Relaxed structures from a DFT study of the gas-phase protolysis Rh(MeCp)(chd) + HCl → Rh(chd)Cl + MeCpH; MeCpH: 1-methylcyclopentadiene, chd: 1,3-cyclohexadiene

They can include metastable forms and fragments. Learned potentials proposed many of the starting structures.

A free molecule (6 C, 1 Cl, 8 H and 1 Rh atoms, singlet), relaxed in ωB97X-D3(BJ):
16
pbc="F F F"
Rh -1.641 -0.221 0.294
C -0.077 0.211 1.611
H -0.266 0.456 2.66
C 0.024 -1.13 1.17
H -0.082 -1.971 1.861
C 0.022 -1.273 -0.262
H -0.157 -2.282 -0.651
C 0.877 -0.372 -1.136
H 0.527 -0.464 -2.174
H 1.92 -0.733 -1.119
C 0.766 1.086 -0.656
H 0.359 1.724 -1.454
H 1.75 1.507 -0.383
C -0.163 1.17 0.542
H -0.495 2.178 0.817
Cl -3.364 0.114 -1.119

The products' complex (12 C, 1 Cl, 16 H and 1 Rh atoms, singlet), relaxed in ωB97X-D3(BJ):
30
pbc="F F F"
Rh 0.249 0.2 -0.053
C -0.86 -1.485 2.585
H -0.656 -1.767 3.632
H -1.89 -1.104 2.519
H -0.776 -2.392 1.967
C 0.133 -0.472 2.111
C -0.079 0.911 1.977
H -1.005 1.446 2.193
C 1.125 1.489 1.417
H 1.273 2.543 1.176
C 2.043 0.435 1.223
H 3.047 0.573 0.818
C 1.635 -0.73 2.106
H 2.057 -0.654 3.129
C -0.14 1.77 -1.44
H 0.214 2.777 -1.207
C -1.382 1.283 -0.911
H -1.992 1.907 -0.253
C -1.629 -0.095 -1.118
H -2.451 -0.544 -0.552
C -1.303 -0.744 -2.45
H -2.134 -0.539 -3.148
H -1.257 -1.831 -2.305
C 0.036 -0.231 -3.011
H 0.738 -1.066 -3.13
H -0.098 0.231 -4.005
C 0.663 0.797 -2.089
H 1.696 1.078 -2.316
Cl 0.851 -2.078 -0.547
H 1.891 -1.707 1.681
